Relaxed structures: F-43m CdS(111)A on R-3m SnSb2Te4(0001)

4 cells of CdS(111)A on 4 of SnSb2Te4(0001), with [1-10] along [1-210]; the film is strained by +4.5% and +4.5% in the plane and −4.1% along its normal. The learned potential PET-MAD placed the film on the substrate, for up to three pairs of terminations. DFT then relaxed up to 6 Å on each side of the interface, with the rest of the substrate held and the rest of the film rigid, and the same atoms of each slab alone.

The interface (28 Cd, 28 S, 16 Sb, 8 Sn and 32 Te atoms), relaxed in r2SCAN+rVV10:
112
Lattice="8.6659 0 0 -4.3329 7.5049 0 0 0 64" pbc="T T F"
Te 2.168 1.255 7.639
Te 6.501 1.255 7.639
Te 0.002 5.007 7.639
Te 4.335 5.007 7.639
Sb 0.004 0.007 9.304
Sb 4.337 0.007 9.304
Sb -2.162 3.759 9.304
Sb 2.171 3.759 9.304
Te -0.002 2.504 11.288
Te 4.331 2.504 11.288
Te -2.168 6.256 11.288
Te 2.165 6.256 11.288
Sn 2.167 1.251 13.161
Sn 6.499 1.251 13.161
Sn 0 5.003 13.161
Sn 4.333 5.003 13.161
Te 0 0 15.041
Te 4.333 0 15.041
Te -2.167 3.752 15.041
Te 2.166 3.752 15.041
Sb 0 2.502 17.017
Sb 4.333 2.502 17.017
Sb -2.167 6.254 17.017
Sb 2.167 6.254 17.017
Te 2.167 1.251 18.674
Te 6.499 1.251 18.674
Te 0 5.003 18.674
Te 4.333 5.003 18.674
Te 0 0 21.751
Te 4.333 0 21.751
Te -2.167 3.752 21.751
Te 2.166 3.752 21.751
Sb 0 2.502 23.408
Sb 4.333 2.502 23.408
Sb -2.167 6.254 23.408
Sb 2.167 6.254 23.408
Te 2.167 1.251 25.383
Te 6.499 1.251 25.383
Te 0 5.003 25.383
Te 4.333 5.003 25.383
Sn 0 0 27.264
Sn 4.333 0 27.264
Sn -2.167 3.752 27.264
Sn 2.166 3.752 27.264
Te 0.019 2.492 29.148
Te 4.349 2.494 29.158
Te -2.15 6.247 29.158
Te 2.179 6.249 29.161
Sb 2.182 1.237 31.134
Sb 6.424 1.23 31.14
Sb 4.307 5.012 31.089
Sb -0.024 5.074 31.14
Te -2.151 3.744 32.745
Te 2.181 3.745 32.748
Te -4.319 7.496 32.747
Te 0.013 7.497 32.896
Cd 2.329 3.846 35.864
Cd 6.429 3.843 35.863
Cd 4.376 7.398 35.866
S 4.377 2.437 36.013
S -2.047 6.322 36.013
S 2.129 6.326 36.013
S 0.043 2.527 36.057
Cd 4.377 2.499 38.549
Cd -2.099 6.291 38.549
Cd 2.189 6.29 38.549
Cd 0.044 2.526 38.633
S 2.207 1.277 39.284
S 6.545 1.277 39.284
S 0.042 5.025 39.284
S 4.376 5.028 39.269
Cd 2.213 1.274 41.82
Cd 6.546 1.274 41.82
Cd 0.046 5.027 41.82
Cd 4.379 5.027 41.82
S 0.046 0.023 42.515
S 4.379 0.023 42.515
S -2.12 3.776 42.515
S 2.213 3.776 42.515
Cd 0.046 0.023 45.065
Cd 4.379 0.023 45.065
Cd -2.12 3.776 45.065
Cd 2.213 3.776 45.065
S 0.046 2.525 45.76
S 4.379 2.525 45.76
S -2.12 6.277 45.76
S 2.213 6.277 45.76
Cd 0.046 2.525 48.31
Cd 4.379 2.525 48.31
Cd -2.12 6.277 48.31
Cd 2.213 6.277 48.31
S 2.213 1.274 49.005
S 6.546 1.274 49.005
S 0.046 5.026 49.005
S 4.379 5.026 49.005
Cd 2.213 1.274 51.555
Cd 6.546 1.274 51.555
Cd 0.046 5.027 51.555
Cd 4.379 5.027 51.555
S 0.047 0.027 52.172
S -2.114 3.773 52.174
S 2.208 3.773 52.166
S 4.378 0.021 52.408
Cd 0.051 0.234 54.694
Cd -1.932 3.665 54.696
Cd 2.021 3.671 54.684
Cd 4.378 0.018 55.002
S 4.375 2.649 55.49
S -2.235 6.208 55.527
S 2.325 6.212 55.514
S 0.05 2.522 55.667
Cd 4.374 5.016 56.357

The strained slab of F-43m CdS(111)A alone (28 Cd and 28 S atoms), relaxed in r2SCAN+rVV10:
56
Lattice="8.6659 0 0 -4.3329 7.5049 0 0 0 33.6" pbc="T T F"
S 4.381 2.458 6.649
Cd 2.343 3.867 6.599
Cd 6.42 3.865 6.599
Cd 4.382 7.394 6.602
S 0.049 2.54 6.684
S -2.045 6.333 6.658
S 2.144 6.334 6.657
Cd 4.381 2.502 9.183
Cd -2.095 6.298 9.191
Cd 2.192 6.299 9.19
Cd 0.048 2.533 9.27
S 2.21 1.284 9.927
S 6.551 1.284 9.927
S 0.05 5.03 9.928
S 4.38 5.032 9.918
Cd 2.21 1.276 12.464
Cd 6.543 1.276 12.464
Cd 0.044 5.029 12.464
Cd 4.377 5.029 12.464
S 0.044 0.025 13.159
S 4.377 0.025 13.159
S -2.123 3.778 13.159
S 2.21 3.778 13.159
Cd 0.044 0.026 15.709
Cd 4.377 0.026 15.709
Cd -2.123 3.778 15.709
Cd 2.21 3.778 15.709
S 0.044 2.527 16.404
S 4.377 2.527 16.404
S -2.123 6.279 16.404
S 2.21 6.279 16.404
Cd 0.044 2.527 18.954
Cd 4.377 2.527 18.954
Cd -2.123 6.28 18.954
Cd 2.21 6.28 18.954
S 2.21 1.276 19.649
S 6.543 1.276 19.649
S 0.044 5.029 19.649
S 4.377 5.029 19.649
Cd 2.21 1.276 22.199
Cd 6.543 1.276 22.199
Cd 0.044 5.029 22.199
Cd 4.377 5.029 22.199
S 0.044 0.029 22.816
S -2.116 3.776 22.818
S 2.205 3.776 22.81
S 4.375 0.023 23.052
Cd 0.048 0.236 25.338
Cd -1.934 3.667 25.339
Cd 2.018 3.673 25.327
Cd 4.375 0.02 25.646
S 4.372 2.651 26.134
S -2.238 6.21 26.17
S 2.322 6.214 26.157
S 0.047 2.524 26.31
Cd 4.372 5.018 27.001

The interface (28 Cd, 28 S, 16 Sb, 8 Sn and 32 Te atoms), relaxed in r2SCAN+rVV10:
112
Lattice="8.6659 0 0 -4.3329 7.5049 0 0 0 64" pbc="T T F"
Te 2.168 1.255 7.766
Te 6.501 1.255 7.766
Te 0.002 5.007 7.766
Te 4.335 5.007 7.766
Sb 0.004 0.007 9.431
Sb 4.337 0.007 9.431
Sb -2.162 3.759 9.431
Sb 2.171 3.759 9.431
Te -0.002 2.504 11.415
Te 4.331 2.504 11.415
Te -2.168 6.256 11.415
Te 2.165 6.256 11.415
Sn 2.167 1.251 13.288
Sn 6.499 1.251 13.288
Sn 0 5.003 13.288
Sn 4.333 5.003 13.288
Te 0 0 15.168
Te 4.333 0 15.168
Te -2.167 3.752 15.168
Te 2.166 3.752 15.168
Sb 0 2.502 17.143
Sb 4.333 2.502 17.143
Sb -2.167 6.254 17.143
Sb 2.167 6.254 17.143
Te 2.167 1.251 18.801
Te 6.499 1.251 18.801
Te 0 5.003 18.801
Te 4.333 5.003 18.801
Te 0 0 21.878
Te 4.333 0 21.878
Te -2.167 3.752 21.878
Te 2.166 3.752 21.878
Sb 0 2.502 23.535
Sb 4.333 2.502 23.535
Sb -2.167 6.254 23.535
Sb 2.167 6.254 23.535
Te 2.167 1.251 25.51
Te 6.499 1.251 25.51
Te 0 5.003 25.51
Te 4.333 5.003 25.51
Sn 0 0 27.391
Sn 4.333 0 27.391
Sn -2.167 3.752 27.391
Sn 2.166 3.752 27.391
Te 4.351 2.455 29.245
Te -2.116 6.264 29.244
Te 2.159 6.26 29.241
Te 0.015 2.494 29.358
Sb 6.444 1.245 31.231
Sb 4.338 5.001 31.248
Sb -0.023 5.056 31.23
Sb 2.152 1.26 31.267
Te 2.257 3.799 32.873
Te 6.455 3.779 32.859
Te 4.34 7.406 32.873
Te 0.017 7.498 33.026
S 0.014 2.508 34.661
Cd 0.023 0.199 36.019
Cd -1.976 3.66 36.03
Cd 2.021 3.66 36.02
Cd 4.355 0.006 36.283
S 4.361 5.006 36.511
S 2.271 1.21 36.864
S 6.441 1.205 36.866
S 0.026 5.104 36.865
Cd 4.35 5.013 39.112
Cd 2.201 1.251 39.393
Cd 6.501 1.251 39.394
Cd 0.018 5.032 39.393
S 0.02 2.51 40.012
S 4.353 2.51 40.012
S -2.147 6.262 40.012
S 2.186 6.262 40.012
Cd 0.02 2.51 42.562
Cd 4.353 2.51 42.562
Cd -2.147 6.262 42.562
Cd 2.186 6.262 42.562
S 0.02 0.008 43.257
S 4.353 0.008 43.257
S -2.147 3.761 43.257
S 2.186 3.761 43.257
Cd 0.02 0.008 45.807
Cd 4.353 0.008 45.807
Cd -2.147 3.761 45.807
Cd 2.186 3.761 45.807
S 2.186 1.259 46.502
S 6.519 1.259 46.502
S 0.02 5.012 46.502
S 4.353 5.012 46.502
Cd 2.186 1.259 49.052
Cd 6.519 1.259 49.052
Cd 0.02 5.012 49.052
Cd 4.353 5.012 49.052
S 0.02 2.51 49.747
S 4.353 2.51 49.747
S -2.147 6.262 49.747
S 2.186 6.262 49.747
Cd 0.017 2.489 52.308
Cd 4.349 2.509 52.268
Cd -2.167 6.27 52.308
Cd 2.201 6.272 52.307
S 0.018 0.007 52.95
S -2.138 3.765 52.99
S 2.172 3.768 52.992
S 0.018 7.498 52.99
Cd 0.019 0.01 55.528
Cd 4.355 0.541 55.479
Cd 2.644 3.495 55.482
Cd 6.056 3.495 55.482
S 2.149 1.235 56.343
S 6.559 1.237 56.347
S 4.349 5.058 56.342

The strained slab of F-43m CdS(111)A alone (28 Cd and 28 S atoms), relaxed in r2SCAN+rVV10:
56
Lattice="8.6659 0 0 -4.3329 7.5049 0 0 0 35.84" pbc="T T F"
S 0.02 2.517 6.974
Cd 0.022 0.321 8.391
Cd -1.881 3.614 8.391
Cd 1.922 3.612 8.392
S 4.358 5.013 8.871
Cd 4.354 0.014 9.289
S 2.244 1.231 9.399
S 6.466 1.23 9.396
S 0.023 5.082 9.396
Cd 4.346 5.015 11.485
Cd 2.181 1.262 11.925
Cd 6.514 1.262 11.923
Cd 0.015 5.014 11.922
S 0.016 2.512 12.512
S 4.349 2.512 12.512
S -2.15 6.264 12.512
S 2.183 6.264 12.512
Cd 0.016 2.512 15.062
Cd 4.349 2.512 15.062
Cd -2.151 6.264 15.062
Cd 2.183 6.264 15.062
S 0.016 0.01 15.757
S 4.349 0.01 15.757
S -2.15 3.763 15.757
S 2.183 3.763 15.757
Cd 0.016 0.01 18.307
Cd 4.349 0.01 18.307
Cd -2.151 3.763 18.307
Cd 2.183 3.763 18.307
S 2.183 1.261 19.002
S 6.515 1.261 19.002
S 0.016 5.013 19.002
S 4.349 5.013 19.002
Cd 2.183 1.261 21.552
Cd 6.515 1.261 21.552
Cd 0.016 5.013 21.552
Cd 4.349 5.013 21.552
S 0.016 2.512 22.247
S 4.349 2.512 22.247
S -2.15 6.264 22.247
S 2.183 6.264 22.247
Cd 0.013 2.49 24.808
Cd 4.345 2.511 24.768
Cd -2.17 6.271 24.808
Cd 2.197 6.274 24.807
S 0.015 0.009 25.45
S -2.142 3.767 25.49
S 2.168 3.769 25.492
S 0.015 7.499 25.49
Cd 0.015 0.012 28.028
Cd 4.351 0.543 27.979
Cd 2.64 3.497 27.982
Cd 6.052 3.497 27.982
S 2.145 1.237 28.843
S 6.555 1.239 28.847
S 4.346 5.059 28.841
